Relaxed structures from a DFT study of these cases:
- bis(ethylcyclopentadienyl)ruthenium adsorbed on a full inhibitor layer of pivalic acid (bound by tBuCOOH + OH* → C5H9O2* + H2O; 2.8 per nm²) on amorphous SiO2 with 4.1 OH per nm²
- the reaction O-H* + Ru(EtCp)2 → O-Ru(EtCp)* + EtCpH (Ru(EtCp)2 = bis(ethylcyclopentadienyl)ruthenium) at a full inhibitor layer of pivalic acid (bound by tBuCOOH + OH* → C5H9O2* + H2O; 2.8 per nm²) on amorphous SiO2 with 4.1 OH per nm²
- the reaction [C5H9O2]* + Ru(EtCp)2 → EtCp* + [C5H9O2]Ru(EtCp) (Ru(EtCp)2 = bis(ethylcyclopentadienyl)ruthenium) at a full inhibitor layer of pivalic acid (bound by tBuCOOH + OH* → C5H9O2* + H2O; 2.8 per nm²) on amorphous SiO2 with 4.1 OH per nm²
- bis(ethylcyclopentadienyl)ruthenium adsorbed on a full inhibitor layer of pivalic acid (bound by tBuCOOH + OH* → C5H9O2* + H2O; 2.8 per nm²), less one molecule per cell, on amorphous SiO2 with 4.1 OH per nm²
- the reaction O-H* + Ru(EtCp)2 → O-Ru(EtCp)* + EtCpH (Ru(EtCp)2 = bis(ethylcyclopentadienyl)ruthenium) at a full inhibitor layer of pivalic acid (bound by tBuCOOH + OH* → C5H9O2* + H2O; 2.8 per nm²), less one molecule per cell, on amorphous SiO2 with 4.1 OH per nm²
- the reaction [C5H9O2]* + Ru(EtCp)2 → EtCp* + [C5H9O2]Ru(EtCp) (Ru(EtCp)2 = bis(ethylcyclopentadienyl)ruthenium) at a full inhibitor layer of pivalic acid (bound by tBuCOOH + OH* → C5H9O2* + H2O; 2.8 per nm²), less one molecule per cell, on amorphous SiO2 with 4.1 OH per nm²

They can include metastable forms and reference structures, such as a clean host or a free molecule. Learned potentials proposed many of the starting structures, and made any amorphous part.

A slab (C15H36O63Si29), relaxed in r2SCAN+rVV10 with the first 34 atoms held:
143
Lattice="12.0481 0 0 -0.1842 12.0409 0 0 0 27.5" pbc="T T F"
H 6.495 8.504 6
H 1.397 2.37 6.221
H 5.891 4.253 6.189
H 11.44 11.547 6.235
O 0.269 11.591 6.618
O 0.771 2.226 6.933
O 8.161 3.645 7.092
H 10.633 4.226 7.212
Si 6.606 3.958 7.436
Si 6.571 8.685 7.449
Si 0.771 0.764 7.654
O 7.192 10.182 7.743
H 2.94 4.14 7.884
Si 9.444 3.98 8.027
O 5.941 2.668 8.148
O 7.549 7.546 8.092
O 5.076 8.57 8.086
O 2.237 0.405 8.21
O 6.488 5.182 8.481
O 9.145 0.083 8.704
O 11.695 0.874 8.784
O 9.067 5.368 8.81
O 3.884 10.753 8.875
O 9.703 2.679 8.951
Si 7.654 6.183 8.968
Si 7.948 10.878 9
Si 3.326 0.06 9.347
Si 10.2 1.178 9.301
Si 4.285 9.267 9.312
O 8.806 9.659 9.647
O 2.968 8.441 9.835
O 6.863 11.426 10.101
O 5.329 9.28 10.562
O 2.308 11.819 10.685
Si 3.006 4.303 9.336
O 2.993 5.897 9.486
O 4.469 1.165 9.66
Si 5.357 2.518 9.665
O 4.38 3.752 9.984
O 1.802 3.599 10.165
O 7.313 6.463 10.515
Si 2.844 7.031 10.598
O 6.52 2.617 10.808
O 10.335 1.098 10.896
Si 9.193 9.483 11.215
O 1.415 6.807 11.333
O 10.669 10.039 11.475
O 11.728 3.283 11.554
O 4.138 7.039 11.592
Si 1.297 3.327 11.685
O 9.021 7.975 11.733
Si 7.095 11.497 11.705
O 9.029 3.179 11.762
Si 10.446 2.373 11.9
Si 4.992 8.393 11.925
Si 7.6 2.442 12.003
Si 7.697 7.061 11.958
Si 2.007 0.302 12.132
O 7.952 0.864 12.07
O 8.157 10.354 12.11
O 1.967 1.934 12.225
O 0.314 11.846 12.35
O 6.43 7.936 12.521
O 1.692 4.582 12.664
O 5.845 11.334 12.717
Si 1.166 6.128 12.798
Si 11.443 10.603 12.773
O 4.024 9.256 12.892
O 8.084 5.897 12.987
O 0.316 9.369 13.247
O 2.75 11.621 13.252
O 10.716 1.779 13.359
O 11.708 6.14 13.405
O 7.096 2.776 13.514
O 1.939 7.184 13.784
O 10.381 11.202 13.875
Si 3.373 10.292 13.959
H 7.832 10.109 14.237
Si 1.141 8.505 14.35
Si 10.316 0.676 14.436
Si 5.947 11.306 14.37
Si 8.557 5.735 14.528
O 9.173 4.261 14.704
Si 7.422 1.867 14.831
O 6.246 0.771 14.932
O 8.804 1.01 14.883
O 9.684 6.841 14.922
O 2.276 9.525 14.884
O 7.152 10.36 14.871
O 4.545 10.766 14.949
Si 11.286 6.557 14.959
H 4.622 5.425 15.055
H 5.36 7.811 15.172
O 7.152 6.069 15.323
O 0.016 7.948 15.364
O 11.933 2.897 15.574
H 9.42 3.936 15.598
O 11.32 0.757 15.749
H 2.534 0.945 15.897
H 11.822 4.532 15.873
C -0.01 1.833 16.137
C 4.444 5.42 16.132
O 11.753 5.489 16.05
O 7.296 2.74 16.208
C 5.175 7.815 16.246
H 3.404 5.705 16.308
H 4.148 8.143 16.421
H 4.591 4.404 16.506
H 1.342 11.634 16.454
C 6.799 5.957 16.62
H 5.848 8.547 16.698
C 1.988 0.535 16.75
C 5.37 6.42 16.848
H 2.163 3.285 16.876
O 9.334 3.037 17.089
C 8.17 2.747 17.247
C 0.942 1.535 17.274
H 2.712 0.326 17.541
O 7.544 5.509 17.457
C 1.621 2.832 17.706
H 7.506 0.222 17.788
H 5.577 1.835 17.835
H 0.896 3.562 18.069
H 11.558 12.017 18.142
C 5.078 6.451 18.345
C 0.161 0.915 18.439
H 2.331 2.619 18.508
H 5.781 3.473 18.472
H 4.055 6.791 18.509
H 9.033 0.636 18.59
C 7.952 0.776 18.618
C 7.585 2.274 18.559
C 6.067 2.43 18.607
H 11.434 1.598 18.792
H 5.19 5.466 18.798
H 5.756 7.132 18.861
H 0.847 0.717 19.264
H 7.569 0.355 19.55
H 5.706 2.1 19.582
H 9.334 2.931 19.667
C 8.25 3.029 19.71
H 8.002 4.09 19.662
H 7.898 2.624 20.66

A slab (C15H36O63Si29), relaxed in r2SCAN+rVV10 with the first 34 atoms held:
143
Lattice="12.0481 0 0 -0.1842 12.0409 0 0 0 27.5" pbc="T T F"
H 6.495 8.504 6
H 1.397 2.37 6.221
H 5.891 4.253 6.189
H 11.44 11.547 6.235
O 0.269 11.591 6.618
O 0.771 2.226 6.933
O 8.161 3.645 7.092
H 10.633 4.226 7.212
Si 6.606 3.958 7.436
Si 6.571 8.685 7.449
Si 0.771 0.764 7.654
O 7.192 10.182 7.743
H 2.94 4.14 7.884
Si 9.444 3.98 8.027
O 5.941 2.668 8.148
O 7.549 7.546 8.092
O 5.076 8.57 8.086
O 2.237 0.405 8.21
O 6.488 5.182 8.481
O 9.145 0.083 8.704
O 11.695 0.874 8.784
O 9.067 5.368 8.81
O 3.884 10.753 8.875
O 9.703 2.679 8.951
Si 7.654 6.183 8.968
Si 7.948 10.878 9
Si 3.326 0.06 9.347
Si 10.2 1.178 9.301
Si 4.285 9.267 9.312
O 8.806 9.659 9.647
O 2.968 8.441 9.835
O 6.863 11.426 10.101
O 5.329 9.28 10.562
O 2.308 11.819 10.685
Si 3.005 4.296 9.332
O 2.998 5.892 9.464
O 4.474 1.163 9.657
Si 5.358 2.517 9.662
O 4.379 3.748 9.987
O 1.801 3.592 10.161
O 7.305 6.455 10.515
Si 2.847 7.022 10.577
O 6.53 2.625 10.794
O 10.329 1.1 10.906
Si 9.187 9.475 11.218
O 1.408 6.795 11.293
O 10.663 10.01 11.497
O 11.727 3.271 11.56
O 4.14 7.024 11.572
Si 1.298 3.309 11.68
O 9.005 7.966 11.732
Si 7.085 11.49 11.704
O 9.031 3.169 11.801
Si 10.45 2.362 11.927
Si 4.979 8.385 11.918
Si 7.59 2.441 12.003
Si 7.676 7.063 11.955
Si 2.001 0.283 12.139
O 7.93 0.862 12.076
O 8.153 10.353 12.11
O 1.959 1.919 12.225
O 0.308 11.808 12.283
O 6.417 7.941 12.518
O 1.685 4.576 12.65
O 5.831 11.312 12.707
Si 1.158 6.122 12.756
Si 11.434 10.606 12.786
O 4.003 9.225 12.889
O 8.038 5.905 13.003
O 2.769 11.579 13.216
O 11.69 6.148 13.346
O 0.26 9.361 13.322
O 10.738 1.821 13.419
O 7.051 2.784 13.502
O 1.93 7.178 13.738
O 10.363 11.234 13.865
Si 3.358 10.266 13.958
H 7.851 10.166 14.214
Si 1.14 8.477 14.359
Si 5.926 11.289 14.358
Si 10.276 0.688 14.458
Si 8.51 5.783 14.543
O 8.743 1.023 14.83
Si 7.355 1.859 14.809
O 9.101 4.303 14.76
O 6.186 0.761 14.908
Si 11.274 6.522 14.905
O 9.685 6.854 14.895
O 2.273 9.494 14.894
O 7.162 10.376 14.855
O 4.547 10.711 14.949
O 1.024 0.41 15.061
H 5.088 7.601 15.071
O 7.156 6.224 15.374
O 0.066 7.84 15.394
H 4.307 6.081 15.525
H 9.197 3.932 15.675
H 11.248 4.503 15.85
O 11.051 0.83 15.915
O 11.706 5.343 15.927
C 4.637 7.053 15.897
C 0.335 0.612 16.032
O 7.229 2.714 16.205
H 3.758 7.605 16.234
H 6.675 8.775 16.636
C 6.843 6.104 16.68
H 2.806 1.335 16.923
H 2.495 11.621 17.008
O 9.257 3.105 17.059
C 5.614 6.911 17.064
C 8.11 2.745 17.229
O 7.519 5.458 17.446
C 2.347 0.511 17.469
C 0.825 0.623 17.463
C 6.151 8.298 17.465
H 7.23 0.246 17.653
H 0.782 2.797 17.659
H 5.309 8.936 17.742
H 0.321 10.515 17.673
H 5.499 2.065 17.901
H 4.504 5.287 17.991
C 0.368 1.915 18.153
H 11.331 2.002 18.153
C 0.017 11.442 18.163
H 10.976 11.496 18.159
H 8.865 0.471 18.308
C 4.925 6.257 18.261
H 6.828 8.219 18.318
H 2.705 0.535 18.5
C 7.808 0.699 18.462
C 7.576 2.223 18.539
H 4.105 6.896 18.594
C 6.085 2.513 18.703
H 5.902 3.587 18.716
H 5.62 6.118 19.088
H 0.722 1.914 19.185
H 0.357 11.408 19.201
H 7.488 0.248 19.403
H 9.439 2.591 19.598
H 5.745 2.093 19.652
C 8.378 2.825 19.69
H 8.268 3.91 19.705
H 8.013 2.421 20.635

A slab (C29H54O63RuSi29), relaxed in r2SCAN+rVV10 with the first 34 atoms held:
176
Lattice="12.0481 0 0 -0.1842 12.0409 0 0 0 30" pbc="T T F"
H 6.495 8.504 6
H 1.397 2.37 6.221
H 5.891 4.253 6.189
H 11.44 11.547 6.236
O 0.269 11.591 6.618
O 0.771 2.226 6.933
O 8.161 3.645 7.092
H 10.633 4.226 7.212
Si 6.606 3.958 7.436
Si 6.571 8.685 7.449
Si 0.771 0.764 7.654
O 7.192 10.182 7.744
H 2.94 4.14 7.884
Si 9.444 3.98 8.027
O 5.941 2.668 8.148
O 7.549 7.546 8.092
O 5.076 8.57 8.086
O 2.237 0.405 8.21
O 6.488 5.182 8.481
O 9.145 0.083 8.704
O 11.695 0.874 8.784
O 9.067 5.368 8.81
O 3.884 10.753 8.875
O 9.703 2.679 8.951
Si 7.654 6.183 8.968
Si 7.948 10.878 9.001
Si 3.326 0.06 9.346
Si 10.2 1.178 9.301
Si 4.285 9.267 9.312
O 8.806 9.659 9.647
O 2.968 8.441 9.835
O 6.863 11.426 10.101
O 5.329 9.28 10.562
O 2.308 11.819 10.685
Si 3.004 4.294 9.327
O 3.023 5.889 9.461
O 4.477 1.158 9.658
Si 5.355 2.516 9.66
O 4.368 3.737 9.993
O 1.783 3.589 10.13
O 7.332 6.443 10.529
Si 2.847 7.021 10.568
O 6.534 2.636 10.781
O 10.312 1.089 10.908
O 1.389 6.801 11.236
Si 9.184 9.481 11.218
O 11.716 3.241 11.543
O 10.665 10.025 11.463
Si 1.282 3.311 11.649
O 4.126 7.031 11.582
Si 7.081 11.501 11.701
O 9.032 3.166 11.815
O 9.005 7.977 11.754
Si 10.443 2.343 11.939
Si 4.978 8.387 11.919
Si 7.583 2.452 11.998
Si 7.686 7.056 11.976
Si 1.997 0.301 12.13
O 7.923 0.874 12.067
O 8.144 10.359 12.11
O 1.978 1.94 12.211
O 0.289 11.871 12.293
O 6.413 7.927 12.522
O 1.644 4.593 12.596
Si 1.116 6.139 12.698
Si 11.438 10.627 12.747
O 5.818 11.344 12.698
O 4.022 9.255 12.883
O 8.05 5.923 13.058
O 0.326 9.416 13.244
O 2.73 11.598 13.241
O 11.65 6.2 13.264
O 10.745 1.796 13.43
O 7.009 2.807 13.481
O 1.908 7.184 13.679
H 3.673 4.092 13.773
O 10.334 11.213 13.814
Si 3.353 10.278 13.956
H 5.172 4.94 14.144
H 7.8 10.183 14.168
Si 1.14 8.494 14.301
Si 5.905 11.336 14.348
Si 10.226 0.654 14.434
C 4.157 4.747 14.494
H 3.615 5.693 14.508
Si 8.579 5.719 14.572
O 9.064 4.192 14.728
O 8.696 1.028 14.766
Si 7.338 1.9 14.795
O 7.148 10.424 14.838
O 6.154 0.807 14.902
Si 11.391 6.449 14.895
O 2.306 9.45 14.877
O 4.53 10.755 14.944
O 9.777 6.719 15
H 1.308 3.64 15.075
O 0.031 7.906 15.312
O 7.271 6.212 15.483
H 5.593 8.064 15.517
O 0.712 11.88 15.49
H 2.038 2.111 15.571
H 9.436 3.917 15.589
O -0.036 5.266 15.717
H 4.7 3.129 15.775
O 10.905 0.646 15.93
C 1.731 3.107 15.932
C 4.197 4.102 15.872
O 7.224 2.722 16.211
C 11.842 12.001 16.261
H 4.522 6.937 16.364
C 2.9 3.818 16.548
C 5.234 7.754 16.498
H 4.829 4.683 16.552
H 7.798 8.822 16.616
H 10.928 9.543 16.68
C 7.248 6.236 16.826
H 4.702 8.599 16.942
H 11.87 2.49 17.032
O 9.265 2.875 17.135
C 0.763 3.012 17.089
H 1.404 10.059 17.25
C 8.083 2.669 17.26
H 9.698 10.68 17.259
C 6.39 7.346 17.411
O 7.926 5.485 17.495
H 10.197 6.671 17.521
C 10.676 10.246 17.476
H 6.757 0.37 17.629
C 7.373 8.525 17.575
C 11.742 11.351 17.63
Ru 0.536 5.141 17.722
H 0.469 8.06 17.764
H 5.35 2.429 17.889
C 2.706 3.915 17.902
H 6.832 9.385 17.977
C 1.051 10.764 18.003
H 1.8 11.555 18.084
C 10.997 6.475 18.218
C 1.445 3.31 18.287
C 0.176 7.197 18.336
H 8.179 8.263 18.263
H 8.352 0.265 18.401
H 10.582 0.856 18.37
H 10.607 9.689 18.414
C 7.354 0.7 18.482
C 7.416 2.24 18.556
H 6.013 3.889 18.641
H 3.437 4.314 18.594
C 11.458 0.299 18.701
C 6 2.799 18.68
H 5.156 6.102 18.698
C 5.874 6.922 18.784
H 0.196 1.012 18.945
H 2.968 7.115 18.941
H 0.977 10.253 18.966
C 11.015 5.379 19.139
H 1.203 2.978 19.286
H 10.224 4.659 19.271
C 0.967 6.552 19.344
H 5.365 7.766 19.255
H 6.886 0.32 19.393
H 6.691 6.598 19.43
H 5.579 2.493 19.641
H 11.018 11.785 19.607
H 9.293 2.341 19.65
C 8.263 2.686 19.743
H 8.265 3.775 19.815
C 2.307 7.03 19.808
C 0.206 5.457 19.853
H 2.185 8.053 20.185
H 0.532 4.778 20.626
H 3.056 5.134 20.567
H 7.841 2.281 20.665
C 2.946 6.171 20.89
H 3.938 6.545 21.146
H 2.342 6.172 21.799

A slab (C22H44O63RuSi29), relaxed in r2SCAN+rVV10 with the first 34 atoms held:
159
Lattice="12.0481 0 0 -0.1842 12.0409 0 0 0 30" pbc="T T F"
H 6.495 8.504 6
H 1.397 2.37 6.221
H 5.891 4.253 6.189
H 11.44 11.547 6.235
O 0.269 11.591 6.618
O 0.771 2.226 6.933
O 8.161 3.645 7.092
H 10.633 4.226 7.212
Si 6.606 3.958 7.436
Si 6.571 8.685 7.449
Si 0.771 0.764 7.654
O 7.192 10.182 7.744
H 2.94 4.14 7.884
Si 9.444 3.98 8.027
O 5.941 2.668 8.148
O 7.549 7.546 8.092
O 5.076 8.57 8.086
O 2.237 0.405 8.21
O 6.488 5.182 8.481
O 9.145 0.083 8.704
O 11.695 0.874 8.784
O 9.067 5.368 8.81
O 3.884 10.753 8.875
O 9.703 2.679 8.951
Si 7.654 6.183 8.968
Si 7.948 10.878 9.001
Si 3.326 0.06 9.346
Si 10.2 1.178 9.301
Si 4.285 9.267 9.312
O 8.806 9.659 9.647
O 2.968 8.441 9.835
O 6.863 11.426 10.101
O 5.329 9.28 10.562
O 2.308 11.819 10.685
Si 3.01 4.293 9.335
O 2.989 5.888 9.485
O 4.474 1.164 9.659
Si 5.362 2.517 9.664
O 4.388 3.752 9.987
O 1.813 3.567 10.156
O 7.253 6.479 10.493
Si 2.845 7.026 10.591
O 6.538 2.621 10.795
O 10.354 1.103 10.903
Si 9.174 9.457 11.221
O 1.424 6.795 11.339
O 10.659 9.961 11.514
O 11.75 3.287 11.575
O 4.138 7.041 11.586
Si 1.322 3.301 11.682
O 8.975 7.943 11.722
Si 7.094 11.501 11.706
O 9.057 3.167 11.774
Si 10.477 2.365 11.925
Si 7.631 7.062 11.935
Si 4.974 8.402 11.927
Si 7.618 2.444 11.99
Si 1.992 0.269 12.138
O 7.963 0.866 12.059
O 8.144 10.345 12.112
O 1.953 1.9 12.229
O 0.308 11.768 12.281
O 6.409 7.963 12.532
O 1.767 4.555 12.642
O 5.846 11.37 12.731
Si 1.22 6.09 12.8
Si 11.446 10.559 12.789
O 7.915 5.847 12.94
O 4.029 9.248 12.92
O 2.755 11.573 13.221
O 0.283 9.324 13.333
O 10.776 1.793 13.405
O 11.782 6.058 13.427
O 7.097 2.793 13.496
O 1.988 7.158 13.779
O 10.387 11.201 13.874
Si 3.36 10.281 13.98
H 7.81 10.156 14.248
Si 10.31 0.666 14.443
Si 8.623 5.72 14.379
Si 1.161 8.444 14.379
Si 5.926 11.353 14.382
O 9.29 4.263 14.516
O 9.679 6.929 14.631
O 8.783 1.014 14.819
Si 7.431 1.902 14.817
Si 11.236 6.489 14.937
O 2.29 9.477 14.915
O 7.129 10.396 14.888
O 6.24 0.817 14.962
O 4.532 10.791 14.962
O 1.057 0.348 15.117
H 10.05 4.307 15.151
O 7.362 5.994 15.443
O 0.082 7.802 15.414
H 5.581 8.052 15.427
H 4.86 6.464 15.718
O 11.061 0.765 15.919
O 11.235 5.281 15.96
C 0.318 0.434 16.066
O 7.415 2.844 16.152
C 5.198 7.383 16.199
C 7.505 6.457 16.674
H 4.336 7.866 16.666
H 1.304 4.101 16.814
H 2.984 4.647 16.819
H 2.414 11.256 16.967
H 1.514 6.593 17.125
H 7.551 0.167 17.176
H 7.08 9.125 17.192
H 0.194 10.044 17.203
H 2.711 0.947 17.277
C 8.169 2.876 17.277
O 8.537 6.352 17.322
C 6.263 7.111 17.261
O 9.151 3.579 17.352
C 2.088 4.54 17.433
C 0.706 0.141 17.5
C 2.225 0.023 17.595
H 5.646 1.749 17.583
H 10.822 10.905 17.819
H 9.142 0.461 17.886
H 5.39 5.203 17.85
C 6.687 8.424 17.931
C -0.138 10.842 17.871
Ru 10.502 5.438 17.954
C 1.636 5.896 17.959
C 8.068 0.541 18.059
H 0.624 2.216 18.114
H 2.326 3.852 18.249
C 5.726 6.131 18.317
C 0.195 1.259 18.412
H 11.159 1.352 18.367
C 7.657 1.987 18.4
H 11.657 7.973 18.439
H 5.815 8.88 18.404
C 6.13 2.065 18.507
H 2.414 6.326 18.604
H 2.323 11.86 18.631
H 5.801 3.079 18.745
C 0.358 5.874 18.733
H 7.449 8.246 18.69
H 4.872 6.581 18.828
C 11.511 6.996 18.878
H 0.146 10.574 18.891
H 7.618 11.938 18.901
H 6.493 5.899 19.058
H 5.798 1.406 19.311
H 0.489 1.051 19.444
C 11.826 4.775 19.448
H 0.193 3.782 19.518
C 8.304 2.417 19.713
H 9.391 2.358 19.657
C 10.408 6.582 19.71
H 8.037 3.447 19.955
H 9.55 7.188 19.965
C 10.599 5.219 20.066
H 7.957 1.769 20.519
H 9.946 4.624 20.686
